Relaxed structures: Im-3m Nb(110) on R-3m Bi2Te2S(0001)

8 cells of Nb(110) on 4 of Bi2Te2S(0001), with [3-31] along [10-10]; the film is strained by +4.0% and −1.5% in the plane and −1.8% along its normal. The learned potential PET-MAD placed the film on the substrate, for up to three pairs of terminations. DFT then relaxed up to 6 Å on each side of the interface, with the rest of the substrate held and the rest of the film rigid, and the same atoms of each slab alone.

The interface (Bi24Nb40S12Te24), relaxed in r2SCAN+rVV10:
100
Lattice="0 7.3771 0 -8.5184 0 0 0 0 53.76" pbc="T T F"
Te -8.512 0.003 7.114
Te -4.253 0.003 7.114
Te -6.383 3.692 7.114
Te -2.124 3.692 7.114
Bi -6.384 1.235 8.886
Bi -2.124 1.235 8.886
Bi -8.513 4.924 8.886
Bi -4.254 4.924 8.886
S -8.514 2.462 10.628
S -4.254 2.462 10.628
S -6.384 6.15 10.628
S -2.125 6.15 10.628
Bi -4.259 0 12.352
Bi 0 0 12.352
Bi -6.389 3.689 12.352
Bi -2.13 3.689 12.352
Te -6.389 1.23 14.129
Te -2.13 1.23 14.129
Te -4.259 4.918 14.129
Te 0 4.918 14.129
Te -4.259 2.459 17.309
Te 0 2.459 17.309
Te -6.389 6.148 17.309
Te -2.13 6.148 17.309
Bi -4.259 0 19.086
Bi 0 0 19.086
Bi -6.389 3.689 19.086
Bi -2.13 3.689 19.086
S -6.389 1.23 20.816
S -2.13 1.23 20.816
S -4.259 4.918 20.816
S 0 4.918 20.816
Bi -4.259 2.459 22.546
Bi 0 2.459 22.546
Bi -6.389 6.148 22.546
Bi -2.13 6.148 22.546
Te -4.259 0 24.323
Te 0 0 24.323
Te -6.389 3.689 24.323
Te -2.13 3.689 24.323
Te -6.389 1.23 27.503
Te -2.13 1.23 27.503
Te -4.259 4.918 27.503
Te 0 4.918 27.503
Bi -4.259 2.459 29.28
Bi 0 2.459 29.28
Bi -6.389 6.148 29.28
Bi -2.13 6.148 29.28
S -4.267 0.025 30.797
S -0.002 7.332 31.017
S -6.369 3.734 31.068
S -1.062 3.933 31.839
Bi -3.798 4.197 32.041
Bi -0.839 1.498 33.034
Bi -7.552 5.096 33.005
Bi -3.915 1.311 33.053
Te -6.907 2.839 35.236
Te -1.045 6.65 35.274
Te -2.173 2.997 35.579
Te -5.758 6.638 35.561
Nb -2.313 0.634 37.513
Nb -5.601 1.548 37.54
Nb -0.171 2.467 37.526
Nb -6.531 4.398 37.524
Nb -7.741 7.093 37.532
Nb -1.374 5.151 37.572
Nb -3.602 3.393 37.847
Nb -4.34 6.171 37.826
Nb -0.774 0.195 39.848
Nb -8.231 4.783 39.815
Nb -3.974 1.094 39.866
Nb -7.171 1.996 39.851
Nb -1.834 2.914 39.873
Nb -6.107 6.648 39.873
Nb -5.095 3.886 39.968
Nb -2.854 5.686 39.965
Nb -2.385 0.639 42.146
Nb -5.58 1.561 42.146
Nb -0.256 2.483 42.146
Nb -3.45 3.406 42.146
Nb -6.644 4.328 42.146
Nb -1.32 5.25 42.146
Nb -4.515 6.172 42.146
Nb -7.709 7.094 42.146
Nb -0.789 0.18 44.455
Nb -3.983 1.103 44.455
Nb -7.178 2.025 44.455
Nb -1.853 2.947 44.455
Nb -5.048 3.869 44.455
Nb -8.242 4.791 44.455
Nb -2.918 5.713 44.455
Nb -6.113 6.635 44.455
Nb -2.388 0.643 46.642
Nb -5.582 1.566 46.642
Nb -0.259 2.488 46.642
Nb -3.453 3.41 46.642
Nb -6.647 4.332 46.642
Nb -1.323 5.254 46.642
Nb -4.518 6.176 46.642
Nb -7.712 7.098 46.642

The strained slab of Im-3m Nb(110) alone (Nb40), relaxed in r2SCAN+rVV10:
40
Lattice="0 7.3771 0 -8.5184 0 0 0 0 22.4" pbc="T T F"
Nb -2.398 0.647 6.703
Nb -5.592 1.569 6.703
Nb -0.268 2.491 6.703
Nb -3.462 3.413 6.703
Nb -6.657 4.335 6.703
Nb -1.333 5.257 6.703
Nb -4.527 6.179 6.703
Nb -7.722 7.102 6.703
Nb -0.799 0.186 8.909
Nb -3.993 1.108 8.909
Nb -7.187 2.03 8.909
Nb -1.863 2.952 8.909
Nb -5.058 3.874 8.909
Nb -8.252 4.796 8.909
Nb -2.928 5.718 8.909
Nb -6.123 6.641 8.909
Nb -2.394 0.646 11.198
Nb -5.588 1.569 11.198
Nb -0.265 2.491 11.198
Nb -3.459 3.413 11.198
Nb -6.653 4.335 11.198
Nb -1.329 5.257 11.198
Nb -4.524 6.179 11.198
Nb -7.718 7.101 11.198
Nb -0.797 0.188 13.507
Nb -3.992 1.11 13.507
Nb -7.186 2.032 13.507
Nb -1.862 2.954 13.507
Nb -5.057 3.876 13.507
Nb -8.251 4.798 13.507
Nb -2.927 5.72 13.507
Nb -6.122 6.643 13.507
Nb -2.397 0.65 15.694
Nb -5.591 1.573 15.694
Nb -0.267 2.495 15.694
Nb -3.462 3.417 15.694
Nb -6.656 4.339 15.694
Nb -1.332 5.261 15.694
Nb -4.527 6.183 15.694
Nb -7.721 7.106 15.694
